Relaxed point defects in SbGeSe3 (P-31m)

Each is one defect in a periodic cell, named by the atoms that it adds and removes. Nearby atoms may have rearranged, and its site needn't be the most stable one. Unless it was free, the lattice is the bulk crystal's, which may come from another functional.

Sb in place of one Ge atom (Ge9Sb11Se30, charge -1), relaxed in r2SCAN+rVV10:
50
Lattice="-3.3855 5.8638 6.7839 -3.3855 -5.8638 6.7839 13.5418 0 6.7839" pbc="T T T"
Se 2.731 0.01 1.752
Sb -0.02 -0.004 2.073
Se 1.242 -1.939 4.779
Se -2.182 -0.019 4.791
Se 4.59 -0.006 4.766
Se 1.238 1.931 4.773
Se -2.33 -3.942 5.138
Se -2.333 3.935 5.154
Ge 0.063 -0.006 5.54
Ge 6.827 -0.005 5.538
Sb 3.409 -1.952 6.692
Sb 3.418 1.951 6.687
Sb 0.052 -3.907 6.759
Sb -3.406 1.915 6.838
Sb 0.053 3.909 6.76
Sb -3.423 -1.917 6.864
Ge 0.005 0.008 7.95
Ge 6.783 -0.002 7.942
Se 2.329 -3.821 8.617
Se 5.624 1.979 8.634
Se 2.333 3.837 8.634
Se -1.148 -1.965 8.69
Se 5.625 -1.971 8.654
Se 2.24 0.007 8.722
Se -1.149 1.997 8.66
Se 9.007 -0.002 8.764
Se 4.522 -3.869 11.612
Se 1.145 -1.988 11.65
Se -2.256 0.005 11.604
Se 4.542 -0.006 11.632
Se 1.14 1.977 11.621
Se 4.511 3.843 11.631
Se 7.91 -1.992 11.719
Se 7.909 1.969 11.688
Ge 0.008 0.002 12.354
Ge 6.775 -0.006 12.432
Sb 6.73 -3.865 13.606
Sb 3.388 -1.96 13.589
Sb 3.395 1.959 13.575
Sb 6.733 3.861 13.597
Ge 0.011 0.006 14.755
Ge 6.711 0.002 14.843
Se 8.768 -3.552 15.449
Se 8.767 3.544 15.439
Se 5.503 -1.944 15.529
Se 2.255 0.001 15.53
Se 5.499 1.957 15.507
Se 8.934 -0.004 15.642
Se 4.563 0.002 18.697
Ge 6.754 0.005 19.729

Sb in place of one Ge atom (Ge9Sb11Se30, charge -3), loosely relaxed in r2SCAN+rVV10:
50
Lattice="-3.3855 5.8638 6.7839 -3.3855 -5.8638 6.7839 13.5418 0 6.7839" pbc="T T T"
Se 2.798 0.059 1.611
Sb -0.026 -0.049 2.066
Se 4.645 0.022 4.616
Se 1.474 -1.999 4.731
Se 1.488 2.088 4.735
Ge 0.029 0.044 4.941
Se -2.366 -3.972 5.083
Se -2.375 3.902 5.106
Ge 6.803 -0.002 5.571
Sb 3.461 -1.928 6.519
Sb 3.468 1.978 6.522
Sb 0.095 -3.888 6.624
Sb 0.09 3.936 6.641
Sb -3.454 -1.949 6.925
Ge 0.056 0.024 7.437
Ge 6.722 -0.002 7.991
Se 2.306 0.025 8.347
Se 2.364 -3.785 8.466
Se -1.006 -1.897 8.487
Se -1.004 1.972 8.464
Se 2.361 3.849 8.491
Se 5.655 -1.991 8.724
Se 5.67 2.004 8.71
Se 8.916 -0.02 8.873
Se -2.15 0.035 11.436
Se 1.321 -1.913 11.513
Se 1.3 1.946 11.484
Se 4.552 -0.01 11.63
Se 4.521 -3.878 11.65
Se 4.5 3.859 11.653
Se 7.827 -2.067 11.847
Se 7.828 2.002 11.819
Se 10.845 -0.052 11.976
Ge 0.094 0.018 12.196
Ge 6.759 -0.026 12.484
Sb 3.378 -1.983 13.574
Sb 3.371 1.98 13.557
Sb 10.093 1.906 13.691
Sb 6.692 -3.928 13.778
Sb 6.677 3.881 13.767
Ge 0.023 0.025 14.605
Ge 6.684 -0.018 14.892
Se 2.221 0.007 15.489
Se 5.474 -1.945 15.607
Se 5.451 1.911 15.578
Se 8.605 -3.765 15.715
Se 8.928 -0.035 15.67
Se 8.576 3.674 15.693
Se 4.456 -0.025 18.743
Ge 6.7 -0.019 19.695

Sb in place of one Ge atom (Ge9Sb11Se30, charge -2, atomic moments summing to 0.7 μB), relaxed in r2SCAN+rVV10:
50
Lattice="-3.3855 5.8638 6.7839 -3.3855 -5.8638 6.7839 13.5418 0 6.7839" pbc="T T T"
Se 2.725 0.032 1.709
Sb -0.039 -0.006 2.091
Se 1.387 -2.04 4.734
Se 4.62 0.004 4.67
Se 1.388 2.069 4.736
Se -2.361 -3.962 5.094
Ge 0.054 0.008 5.065
Se -2.371 3.928 5.118
Ge 6.814 -0.006 5.555
Sb 3.442 -1.953 6.567
Sb 3.445 1.969 6.565
Sb 0.075 -3.907 6.678
Sb 0.069 3.928 6.689
Ge 0.056 0.013 7.541
Ge 6.744 -0.002 7.966
Se 2.289 0.011 8.426
Se 2.339 -3.814 8.509
Se -1.041 -1.912 8.517
Se -1.035 1.962 8.495
Se 2.339 3.851 8.529
Se 5.637 -1.985 8.679
Se 5.642 1.993 8.66
Se 8.949 -0.009 8.829
Se 1.263 -1.943 11.533
Se -2.181 0.019 11.481
Se 1.256 1.953 11.508
Se 4.521 -3.875 11.632
Se 4.55 -0.008 11.616
Se 4.515 3.853 11.645
Se 7.861 -2.027 11.794
Se 11.038 -0.039 11.791
Se 7.863 1.986 11.77
Ge 0.07 0.01 12.224
Ge 6.758 -0.015 12.469
Sb 3.378 -1.972 13.565
Sb 10.112 1.919 13.64
Sb 3.38 1.969 13.552
Sb 6.703 -3.894 13.721
Sb 10.105 -1.936 13.651
Sb 6.701 3.874 13.713
Ge 0.023 0.014 14.633
Ge 6.692 -0.005 14.878
Se 2.228 0.005 15.498
Se 8.671 -3.649 15.619
Se 5.474 -1.937 15.58
Se 8.932 -0.016 15.644
Se 5.467 1.934 15.556
Se 8.676 3.619 15.6
Se 4.496 -0.007 18.747
Ge 6.719 -0.003 19.721

Sb in place of one Se atom (Ge10Sb11Se29, charge -1), relaxed in r2SCAN+rVV10:
50
Lattice="-3.3855 5.8638 6.7839 -3.3855 -5.8638 6.7839 13.5418 0 6.7839" pbc="T T T"
Ge -0.021 -0.01 1.301
Sb 2.4 -0.005 2.259
Se 1.222 1.912 4.731
Se 1.22 -1.97 4.771
Se -2.212 -0.021 4.828
Se 4.591 -0.01 4.866
Se -2.252 -3.909 4.959
Se -2.248 3.868 4.979
Ge 0.072 -0.019 5.51
Ge 6.841 -0.01 5.595
Sb 3.324 -1.982 6.696
Sb 3.342 1.955 6.694
Sb -3.379 -1.978 6.802
Sb -3.367 1.949 6.794
Sb -0.044 -3.968 6.907
Sb -0.037 3.929 6.893
Ge -0.014 -0.011 7.921
Ge 6.778 -0.009 7.989
Se 5.613 1.986 8.625
Se 2.267 -3.869 8.657
Se -1.162 -1.975 8.7
Se 5.619 -1.99 8.654
Se 2.233 -0.012 8.686
Se -1.165 1.962 8.677
Se 2.277 3.865 8.685
Se 9.015 -0.002 8.782
Se 4.522 -3.873 11.635
Se -2.259 -0.018 11.639
Se 4.551 -0.011 11.59
Se 1.151 1.952 11.646
Se 1.157 -1.996 11.672
Se 7.925 -2.009 11.705
Se 7.918 1.974 11.679
Se 4.528 3.842 11.665
Ge -0.024 -0.016 12.358
Ge 6.781 -0.011 12.387
Sb 6.772 -3.907 13.577
Sb 3.372 -1.979 13.563
Sb 3.379 1.966 13.553
Sb 6.767 3.888 13.591
Ge -0.004 -0.008 14.758
Ge 6.749 -0.003 14.79
Se 8.929 -3.853 15.428
Se 5.601 -1.983 15.484
Se 2.244 -0.004 15.517
Se 5.595 1.985 15.463
Se 8.936 3.836 15.452
Se 8.98 -0.01 15.568
Se 4.503 -0.014 18.444
Ge 6.749 -0.015 19.253

Sb in place of one Se atom (Ge10Sb11Se29, charge -3), relaxed in r2SCAN+rVV10:
50
Lattice="-3.3855 5.8638 6.7839 -3.3855 -5.8638 6.7839 13.5418 0 6.7839" pbc="T T T"
Ge 0.014 -0.017 1.225
Sb 2.409 -0.022 2.25
Se 4.66 -0.024 4.743
Se 1.203 -1.981 4.805
Se -2.195 -0.024 4.822
Se 1.208 1.905 4.766
Se -2.301 -3.899 4.873
Se -2.317 3.835 4.887
Ge 6.898 -0.005 5.415
Ge 0.067 -0.028 5.566
Sb 3.325 1.926 6.745
Sb -3.37 -1.991 6.812
Sb 3.294 -1.952 6.766
Sb -3.359 1.959 6.787
Sb -0.06 -3.958 6.943
Sb -0.036 3.9 6.912
Ge 6.799 0.005 7.837
Ge -0.057 -0.015 7.992
Se 2.084 -3.636 8.58
Se 5.645 -1.953 8.613
Se 5.645 1.986 8.583
Se 2.081 3.593 8.582
Se 9.022 0.002 8.675
Se -1.283 1.914 8.726
Se -1.282 -1.936 8.754
Se 2.15 -0.024 8.809
Se 4.643 -3.906 11.456
Se 4.525 0.008 11.535
Se 4.656 3.909 11.457
Se 7.919 -1.981 11.625
Se 7.912 1.959 11.599
Se 1.024 -1.917 11.913
Se 1.028 1.882 11.899
Se -2.231 -0.008 11.968
Ge 6.764 -0.005 12.342
Ge -0.055 -0.008 13.075
Sb 6.775 -3.907 13.424
Sb 6.771 3.894 13.431
Sb 3.386 -1.947 13.491
Sb 3.383 1.952 13.488
Ge 6.759 0.001 14.752
Se 2.668 0.016 15.229
Se 8.941 -3.877 15.371
Se 5.685 -2.028 15.393
Se 5.687 2.034 15.382
Se 8.949 3.849 15.39
Ge 0.007 -0.021 15.641
Se 8.982 -0.017 15.558
Se 4.54 -0.013 18.329
Ge 6.769 -0.022 19.172

Se in place of one Ge atom (Ge9Sb10Se31, charge +2), loosely relaxed in r2SCAN+rVV10:
50
Lattice="-3.3855 5.8638 6.7839 -3.3855 -5.8638 6.7839 13.5418 0 6.7839" pbc="T T T"
Se 2.083 -0.002 1.609
Se -0.11 -0.042 2.648
Se -2.227 -3.907 4.936
Se 4.489 0.002 4.86
Se 1.095 1.954 4.939
Se 1.106 -1.963 4.957
Se -2.306 -0.002 5.04
Se -2.249 3.9 4.97
Ge 6.753 -0.003 5.521
Ge 0.001 0.001 5.796
Sb -0.031 -3.884 6.59
Sb -0.054 3.876 6.604
Sb -3.377 -1.972 6.77
Sb -3.388 1.979 6.788
Sb 3.428 1.988 6.938
Sb 3.429 -1.976 6.965
Ge 6.784 0.009 7.926
Ge -0.016 0.007 8.174
Se -1.169 -2.047 8.648
Se 9.054 0.009 8.568
Se -1.166 2.067 8.646
Se 5.645 -1.966 8.697
Se 5.638 1.988 8.676
Se 2.256 -3.868 8.751
Se 2.261 3.894 8.778
Se 2.217 0.008 8.929
Se -2.198 0.003 11.526
Se 7.949 1.964 11.547
Se 4.546 -3.879 11.592
Se 7.953 -1.972 11.552
Se 4.541 3.872 11.595
Se 4.523 0.001 11.669
Se 1.129 -2.023 11.779
Se 1.136 2.013 11.771
Ge 6.819 -0.004 12.329
Ge 0.013 -0.001 12.427
Sb 6.747 -3.943 13.316
Sb 6.743 3.942 13.304
Sb 3.424 -1.928 13.605
Sb 3.425 1.93 13.599
Ge 6.828 -0.003 14.731
Ge -0.019 0.006 14.836
Se 8.947 -3.995 15.289
Se 5.713 -2.006 15.402
Se 5.723 2.013 15.392
Se 8.885 3.912 15.37
Se 2.312 0.014 15.491
Se 9.084 -0.023 15.498
Se 4.607 0.002 18.404
Ge 6.82 0.024 19.653

Se in place of one Ge atom (Ge9Sb10Se31, charge -2), relaxed in r2SCAN+rVV10:
50
Lattice="-3.3855 5.8638 6.7839 -3.3855 -5.8638 6.7839 13.5418 0 6.7839" pbc="T T T"
Se 0.461 -0.717 1.687
Se 1.279 -1.806 4.66
Se -2.224 -0.008 4.746
Se 4.59 0.041 4.725
Se 1.197 2.042 4.74
Se -2.352 3.827 5.023
Se -2.376 -4.025 5.243
Ge 0.012 0.064 5.424
Ge 6.851 0.022 5.473
Sb 3.412 -1.889 6.597
Sb 3.394 1.99 6.575
Sb 0.039 -3.773 6.704
Sb 0.071 3.991 6.734
Ge 0.008 0.065 7.843
Ge 6.792 0.014 7.886
Se -0.574 -5.645 8.494
Se 2.338 -3.768 8.539
Se 2.316 3.886 8.526
Se 5.62 -1.957 8.575
Se 2.277 0.046 8.572
Se -1.093 2.049 8.606
Se 5.626 1.99 8.567
Se -1.111 -1.891 8.677
Se 8.965 -0.05 8.849
Se 4.515 -3.847 11.55
Se -2.243 0.093 11.545
Se 1.186 2.006 11.544
Se 4.456 3.862 11.521
Se 1.166 -1.933 11.553
Se 4.552 -0.005 11.574
Se 7.877 1.945 11.743
Se 7.875 -2.037 11.807
Ge 0.02 0.048 12.268
Ge 6.75 -0.036 12.462
Sb 3.405 -1.99 13.489
Sb 3.377 1.98 13.505
Sb 10.072 1.883 13.603
Sb 6.671 3.854 13.7
Sb 6.804 -3.86 13.845
Sb 10.012 -1.966 13.799
Ge 0.014 0.062 14.671
Ge 6.648 -0.011 14.874
Se 8.83 -3.672 15.426
Se 8.628 3.529 15.424
Se 2.231 0.032 15.476
Se 5.43 -1.948 15.554
Se 8.885 -0.019 15.642
Se 5.424 1.91 15.571
Se 4.585 -0.071 18.874
Ge 6.821 -0.168 19.722

Se in place of one Ge atom (Ge9Sb10Se31, charge -4), loosely relaxed in r2SCAN+rVV10:
50
Lattice="-3.3855 5.8638 6.7839 -3.3855 -5.8638 6.7839 13.5418 0 6.7839" pbc="T T T"
Se 1.112 -0.695 1.804
Se -2.097 -0.081 4.558
Se 1.419 -1.787 4.794
Se 4.568 -0.001 4.776
Se 1.092 2.135 4.917
Se -2.374 3.78 5.004
Se -2.242 -3.938 5.149
Ge 0.028 0.052 5.455
Ge 6.775 -0.009 5.571
Sb -0.004 -3.778 6.674
Sb 3.393 -1.9 6.68
Sb 3.27 2.054 6.673
Sb -0.4 4.02 6.845
Ge -0.06 0.009 7.869
Ge 6.827 -0.009 7.971
Se 2.403 -3.768 8.625
Se -1.189 1.972 8.603
Se 2.334 3.819 8.619
Se -1.223 -1.913 8.658
Se 2.175 0.018 8.675
Se 9.106 -0.037 8.651
Se 5.644 1.955 8.657
Se -0.196 -5.364 8.806
Se 5.705 -1.962 8.756
Se 4.373 -3.832 11.644
Se 7.924 -2 11.633
Se 1.046 -1.946 11.64
Se 4.534 -0.014 11.648
Se -2.332 0.116 11.555
Se 7.902 1.907 11.558
Se 1.108 1.987 11.646
Se 4.366 3.804 11.647
Ge -0.101 0.043 12.33
Ge 6.774 -0.038 12.423
Sb 10.072 1.905 13.42
Sb 6.75 3.93 13.397
Sb 6.812 -3.935 13.488
Sb 3.382 -1.994 13.644
Sb 10.119 -1.998 13.555
Sb 3.389 1.964 13.706
Ge -0.036 0.009 14.734
Ge 6.718 -0.019 14.852
Se 8.979 -3.924 15.07
Se 8.856 3.72 15.065
Se 5.482 -1.962 15.506
Se 5.518 1.941 15.51
Se 2.185 0.001 15.571
Se 8.883 -0.078 15.668
Se 4.227 0.006 18.457
Ge 6.512 -0.03 20.05

Se in place of one Ge atom (Ge9Sb10Se31, charge +1, atomic moments summing to 0.7 μB), loosely relaxed in r2SCAN+rVV10:
50
Lattice="-3.3855 5.8638 6.7839 -3.3855 -5.8638 6.7839 13.5418 0 6.7839" pbc="T T T"
Se 2.137 -0.005 1.66
Se -0.079 -0.039 2.657
Se 4.509 0 4.836
Se -2.23 -3.904 4.948
Se 1.119 1.946 4.928
Se 1.126 -1.96 4.952
Se -2.281 -0.005 5.024
Se -2.246 3.885 4.975
Ge 6.757 -0.001 5.523
Ge 0.019 0 5.789
Sb -0.049 -3.893 6.583
Sb -0.068 3.881 6.593
Sb -3.379 1.976 6.772
Sb 3.424 1.992 6.926
Sb 3.422 -1.982 6.957
Ge 6.785 0.012 7.923
Ge -0.02 0.006 8.168
Se -1.179 -2.039 8.646
Se 9.054 0.014 8.563
Se -1.177 2.058 8.64
Se 5.644 -1.962 8.698
Se 5.638 1.99 8.678
Se 2.267 -3.862 8.752
Se 2.271 3.889 8.779
Se 2.204 0.007 8.941
Se 7.962 -1.965 11.535
Se -2.21 -0.001 11.517
Se 7.955 1.959 11.53
Se 4.544 -3.875 11.598
Se 4.543 3.87 11.604
Se 4.533 0.002 11.672
Se 1.116 -2.024 11.779
Se 1.122 2.011 11.769
Ge 6.829 -0.003 12.335
Ge -0.001 -0.002 12.429
Sb 6.753 -3.949 13.294
Sb 6.749 3.952 13.287
Sb 10.164 -1.972 13.543
Sb 3.431 -1.928 13.62
Sb 3.434 1.935 13.611
Ge 6.812 0 14.74
Ge -0.03 0.006 14.833
Se 8.963 -3.995 15.295
Se 5.686 -1.996 15.411
Se 5.696 2.008 15.4
Se 8.918 3.918 15.375
Se 2.296 0.015 15.487
Se 9.052 -0.023 15.52
Se 4.572 0.003 18.381
Ge 6.779 0.018 19.707

Se in place of one Ge atom (Ge9Sb10Se31, charge -1, atomic moments summing to 0.7 μB), relaxed in r2SCAN+rVV10:
50
Lattice="-3.3855 5.8638 6.7839 -3.3855 -5.8638 6.7839 13.5418 0 6.7839" pbc="T T T"
Se 0.296 -0.432 1.663
Se 2.741 0.156 1.734
Se 1.247 -1.856 4.681
Se -2.223 -0.006 4.75
Se 4.576 0.032 4.745
Se 1.198 2.013 4.76
Se -2.328 3.84 5.065
Se -2.357 -3.988 5.184
Ge 0.015 0.038 5.453
Ge 6.844 0.019 5.482
Sb 3.415 -1.902 6.621
Sb 3.414 1.971 6.622
Sb 0.071 -3.81 6.71
Sb 0.101 3.94 6.738
Ge 0 0.043 7.868
Ge 6.785 0.007 7.891
Se 2.312 -3.795 8.563
Se 5.609 -1.962 8.583
Se 2.262 0.045 8.606
Se -1.124 2.033 8.617
Se 5.627 1.988 8.573
Se 2.305 3.884 8.566
Se -1.105 -1.925 8.685
Se 8.972 -0.049 8.819
Se 4.472 3.863 11.537
Se 4.521 -3.85 11.563
Se 1.174 -1.948 11.582
Se 4.549 -0.004 11.573
Se -2.239 0.051 11.573
Se 1.174 2.003 11.563
Se 7.892 1.944 11.716
Se 7.888 -2.031 11.795
Ge 0.031 0.034 12.294
Ge 6.755 -0.034 12.44
Sb 3.399 -1.98 13.487
Sb 3.38 1.973 13.514
Sb 10.104 1.86 13.584
Sb 6.686 3.839 13.639
Sb 6.768 -3.862 13.802
Sb 10.036 -1.956 13.775
Ge 0.02 0.046 14.695
Ge 6.667 -0.007 14.851
Se 8.699 3.573 15.396
Se 8.819 -3.652 15.452
Se 2.244 0.03 15.486
Se 5.464 1.932 15.539
Se 5.47 -1.953 15.551
Se 8.903 -0.004 15.634
Se 4.569 -0.043 18.8
Ge 6.799 -0.109 19.604

Se in place of one Ge atom (Ge9Sb10Se31, charge -3, atomic moments summing to 0.7 μB), loosely relaxed in r2SCAN+rVV10:
50
Lattice="-3.3855 5.8638 6.7839 -3.3855 -5.8638 6.7839 13.5418 0 6.7839" pbc="T T T"
Se 1.092 -0.663 1.792
Se -2.145 -0.098 4.608
Se 1.386 -1.76 4.753
Se 4.575 0.015 4.808
Se 1.045 2.172 4.917
Se -2.441 3.839 5.066
Se -2.307 -4.039 5.211
Ge 6.814 -0.009 5.534
Ge 0.008 0.063 5.453
Sb 0.001 -3.771 6.662
Sb 3.405 -1.889 6.673
Sb 3.294 2.061 6.71
Sb -0.324 3.988 6.799
Ge -0.045 0.024 7.866
Ge 6.816 -0.006 7.934
Se 2.386 -3.774 8.62
Se -1.164 1.999 8.595
Se 5.624 1.958 8.623
Se 2.315 3.845 8.612
Se 5.676 -1.965 8.681
Se -1.226 -1.887 8.651
Se 2.187 0.029 8.678
Se 9.065 -0.039 8.698
Se -0.231 -5.342 8.793
Se 4.442 -3.856 11.589
Se 7.894 -2.024 11.64
Se 1.062 -1.942 11.636
Se 4.528 -0.019 11.621
Se -2.315 0.129 11.56
Se 7.888 1.914 11.593
Se 1.121 2.005 11.63
Se 4.416 3.819 11.596
Ge -0.074 0.053 12.33
Ge 6.768 -0.05 12.407
Sb 6.783 -3.925 13.533
Sb 10.06 1.9 13.464
Sb 6.734 3.883 13.488
Sb 3.382 -1.992 13.586
Sb 10.095 -1.984 13.589
Sb 3.389 1.963 13.619
Ge -0.023 0.021 14.732
Ge 6.712 -0.036 14.83
Se 8.97 -3.96 15.081
Se 8.836 3.703 15.123
Se 5.494 -1.989 15.484
Se 2.221 -0.001 15.523
Se 5.516 1.923 15.496
Se 8.886 -0.114 15.651
Se 4.394 -0.028 18.569
Ge 6.525 -0.007 20.098

Se in place of one Sb atom (Ge10Sb9Se31, charge +1), relaxed in r2SCAN+rVV10:
50
Lattice="-3.3855 5.8638 6.7839 -3.3855 -5.8638 6.7839 13.5418 0 6.7839" pbc="T T T"
Ge 0.019 0.025 1.193
Se 2.251 0.003 1.97
Se 4.551 -0.008 4.814
Se -2.303 -3.77 4.95
Se 1.175 -2.002 4.928
Se -2.285 -0.074 4.923
Se 1.094 1.971 4.866
Se -2.214 3.916 4.892
Ge 0.014 -0.018 5.608
Ge 6.799 -0.018 5.571
Sb 0.027 -3.912 6.802
Sb 3.394 -1.965 6.784
Sb 3.385 1.946 6.764
Sb -3.375 1.992 6.78
Sb 0.009 3.904 6.816
Ge -0.04 0.01 7.996
Ge 6.773 -0.003 7.967
Se 2.218 -3.864 8.65
Se -1.293 -1.978 8.596
Se 5.608 1.987 8.632
Se 5.687 -2.011 8.693
Se 9.034 0.025 8.702
Se -1.168 2.007 8.677
Se 2.241 3.859 8.687
Se 2.192 -0.048 8.773
Se 4.594 -0.054 11.574
Se -2.257 0.01 11.641
Se 7.941 1.998 11.637
Se 4.552 -3.877 11.669
Se 1.104 -2.024 11.678
Se 1.164 1.969 11.679
Se 4.547 3.845 11.677
Se 8.082 -1.986 11.753
Ge 6.828 0.008 12.343
Ge 0.007 -0.007 12.375
Sb 6.764 -3.906 13.53
Sb 6.767 3.908 13.528
Sb 3.383 -1.959 13.565
Se 10.152 -1.988 13.564
Sb 3.408 1.947 13.571
Ge 6.769 -0.01 14.732
Ge -0.017 -0.012 14.771
Se 9.087 -3.747 15.358
Se 5.612 -1.981 15.437
Se 9.058 -0.068 15.438
Se 5.678 1.994 15.436
Se 2.23 0.005 15.53
Se 8.996 3.944 15.481
Se 4.533 0 18.367
Ge 6.765 0.016 19.148

Se in place of one Sb atom (Ge10Sb9Se31, charge -1), relaxed in r2SCAN+rVV10:
50
Lattice="-3.3855 5.8638 6.7839 -3.3855 -5.8638 6.7839 13.5418 0 6.7839" pbc="T T T"
Ge -0.003 -0.077 1.255
Se 2.256 -0.08 2
Se -2.191 0.006 4.783
Se 4.542 0.004 4.826
Se 1.215 1.954 4.939
Se -2.185 3.87 4.864
Se -2.386 -3.811 4.984
Se 1.126 -2.041 4.987
Ge -0.016 -0.019 5.603
Ge 6.795 0.024 5.592
Sb 3.388 -1.92 6.743
Sb 0.001 3.909 6.727
Sb -3.34 1.74 6.81
Sb 3.395 1.989 6.794
Sb -0.03 -3.806 7.051
Ge -0.017 -0.051 8
Ge 6.79 0.056 7.984
Se 2.24 -3.851 8.692
Se 5.628 -1.902 8.688
Se 2.279 0.026 8.682
Se 9.072 0.103 8.654
Se -1.163 1.94 8.666
Se 5.681 2.058 8.684
Se 2.251 3.898 8.672
Se -1.108 -1.995 8.773
Se 7.781 -1.84 11.273
Se -2.232 -0.048 11.618
Se 4.5 0.084 11.606
Se 1.138 1.988 11.617
Se 4.573 -3.863 11.71
Se 1.213 -1.969 11.715
Se 7.957 2.039 11.668
Se 4.551 3.903 11.678
Ge 0.009 0.009 12.342
Ge 6.789 0.045 12.27
Se 9.558 -2.665 13.179
Sb 6.924 -3.906 13.535
Sb 3.395 1.996 13.521
Sb 3.421 -1.937 13.595
Sb 6.829 3.874 13.563
Ge -0.001 0.018 14.742
Ge 6.822 -0.007 14.686
Se 5.695 -1.969 15.444
Se 5.62 1.982 15.356
Se 9.006 0.012 15.509
Se 2.238 0.057 15.523
Se 9.018 3.794 15.48
Se 9.133 -3.956 15.607
Se 4.548 -0.027 18.385
Ge 6.784 -0.09 19.182

Se in place of one Sb atom (Ge10Sb9Se31, charge -3), loosely relaxed in r2SCAN+rVV10:
50
Lattice="-3.3855 5.8638 6.7839 -3.3855 -5.8638 6.7839 13.5418 0 6.7839" pbc="T T T"
Ge -0.061 0.142 1.093
Se 2.11 0.07 2.07
Se -2.229 0.145 4.786
Se 4.494 0.044 4.861
Se -2.176 3.774 4.887
Se 1.058 -1.954 4.981
Se 1.124 2.027 5.032
Ge 6.765 0.044 5.579
Ge -0.096 0.004 5.662
Se -2.64 -2.918 6.264
Sb 3.28 -1.976 6.791
Sb 3.376 1.999 6.831
Sb -0.032 3.994 6.765
Sb -0.347 -3.632 7.188
Ge 6.783 -0.002 7.978
Ge -0.075 0.02 8.079
Se 5.597 -1.961 8.646
Se 2.233 0.079 8.722
Se -1.227 2.017 8.697
Se 5.664 2.016 8.662
Se 2.222 3.95 8.712
Se 2.331 -3.81 8.781
Se 9.003 -0.021 8.756
Se -1.079 -1.862 9.091
Se -5.516 1.673 11.054
Se 7.894 -2.012 11.609
Se 4.51 0.036 11.585
Se 7.932 1.957 11.635
Se 4.506 -3.858 11.654
Se -2.26 0.018 11.724
Se 1.047 2.024 11.658
Se 4.49 3.9 11.67
Se 1.203 -1.934 11.76
Ge 6.799 -0.058 12.278
Ge -0.029 0.03 12.435
Sb 3.423 -1.966 13.537
Sb 10.173 1.768 13.53
Sb 3.396 1.998 13.539
Sb 6.987 -3.783 13.582
Sb 6.837 3.949 13.595
Ge 6.802 0.004 14.671
Ge 0.014 0.072 14.834
Se 9.012 3.934 15.347
Se 5.717 -1.988 15.441
Se 9.011 -0.049 15.412
Se 5.573 1.974 15.356
Se 8.852 -3.923 15.527
Se 2.276 0.009 15.551
Se 4.56 -0.044 18.399
Ge 6.866 -0.055 19.003

Se in place of one Sb atom (Ge10Sb9Se31, charge -5), loosely relaxed in r2SCAN+rVV10:
50
Lattice="-3.3855 5.8638 6.7839 -3.3855 -5.8638 6.7839 13.5418 0 6.7839" pbc="T T T"
Ge -0.124 0.067 1.007
Se 2.047 0.128 1.97
Se -2.124 0.31 4.594
Se -2.091 3.878 4.791
Se 1.045 -1.89 4.907
Se 4.444 0.032 4.907
Se 1.166 2.077 5.025
Ge -0.063 0.069 5.639
Ge 6.701 0.025 5.662
Se -2.79 -2.523 6.206
Sb -0.055 4.064 6.679
Sb 3.262 -1.994 6.808
Sb 3.393 2.038 6.924
Sb -0.547 -3.505 6.979
Se -3.819 -0.639 7.919
Ge 6.713 -0.009 8.077
Ge -0.065 0.057 8.079
Se 2.208 -3.846 8.709
Se 5.448 -1.936 8.706
Se 2.247 0.119 8.731
Se -1.173 2.065 8.663
Se 2.218 3.977 8.735
Se 8.918 -0.051 8.824
Se 5.577 1.97 8.803
Se -0.84 -1.9 9.126
Se -5.414 1.697 11.088
Se 4.379 -3.875 11.641
Se 7.708 -2.005 11.638
Se 1.01 2.051 11.639
Se -2.237 0.046 11.681
Se 4.442 3.897 11.721
Se 1.213 -1.899 11.804
Se 7.861 1.887 11.778
Se 4.524 0.018 11.909
Ge -0.02 0.053 12.427
Ge 6.849 -0.095 12.798
Sb 6.911 -3.866 13.419
Sb 10.221 1.635 13.428
Sb 3.447 -1.956 13.614
Sb 3.381 2.014 13.646
Sb 6.778 3.896 13.658
Ge 0.003 0.089 14.828
Se 5.723 -2.165 15.307
Ge 7.139 -0.067 15.291
Se 5.483 2.101 15.283
Se 8.763 -3.992 15.36
Se 8.991 3.882 15.356
Se 2.253 0.017 15.608
Se 4.634 -0.07 18.204
Ge 6.871 -0.01 18.919

Se in place of one Sb atom (Ge10Sb9Se31, charge -2, atomic moments summing to 0.7 μB), loosely relaxed in r2SCAN+rVV10:
50
Lattice="-3.3855 5.8638 6.7839 -3.3855 -5.8638 6.7839 13.5418 0 6.7839" pbc="T T T"
Ge -0.018 0.078 1.105
Se 2.152 0.074 2.072
Se -2.167 0.068 4.647
Se 4.508 0.037 4.869
Se -2.204 3.758 4.889
Se 1.071 -1.977 4.997
Se 1.133 2.037 5.017
Ge -0.047 0.012 5.634
Ge 6.776 0.037 5.59
Se -2.689 -2.787 6.327
Sb 3.322 -1.957 6.795
Sb 3.389 1.999 6.849
Sb -0.012 3.994 6.783
Sb -0.297 -3.616 7.203
Ge 6.779 0.002 7.987
Ge -0.069 0.049 8.062
Se 5.594 -1.96 8.653
Se 9.015 -0.02 8.732
Se 2.236 0.097 8.716
Se -1.225 2.035 8.698
Se 5.655 2.012 8.677
Se 2.219 3.946 8.708
Se 2.296 -3.812 8.785
Se -1.047 -1.83 9.093
Se 7.863 -2.014 11.591
Se 4.498 0.035 11.601
Se 7.924 1.952 11.64
Se 4.537 -3.861 11.667
Se -2.27 0.028 11.733
Se 1.053 2.031 11.655
Se 4.503 3.895 11.667
Se 1.202 -1.927 11.756
Ge 6.788 -0.06 12.297
Ge -0.028 0.037 12.423
Sb 6.926 -3.803 13.525
Sb 3.402 -1.946 13.548
Sb 10.159 1.785 13.542
Sb 3.38 1.983 13.538
Sb 6.792 3.918 13.547
Ge 6.782 -0.006 14.694
Ge -0.002 0.076 14.821
Se 9.062 3.86 15.306
Se 5.705 -2.015 15.429
Se 5.553 1.968 15.352
Se 8.932 -3.946 15.522
Se 2.263 0.014 15.539
Se 8.976 0.004 15.497
Se 7.95 1.726 17.919
Se 4.544 -0.065 18.371
Ge 6.831 -0.079 19.015
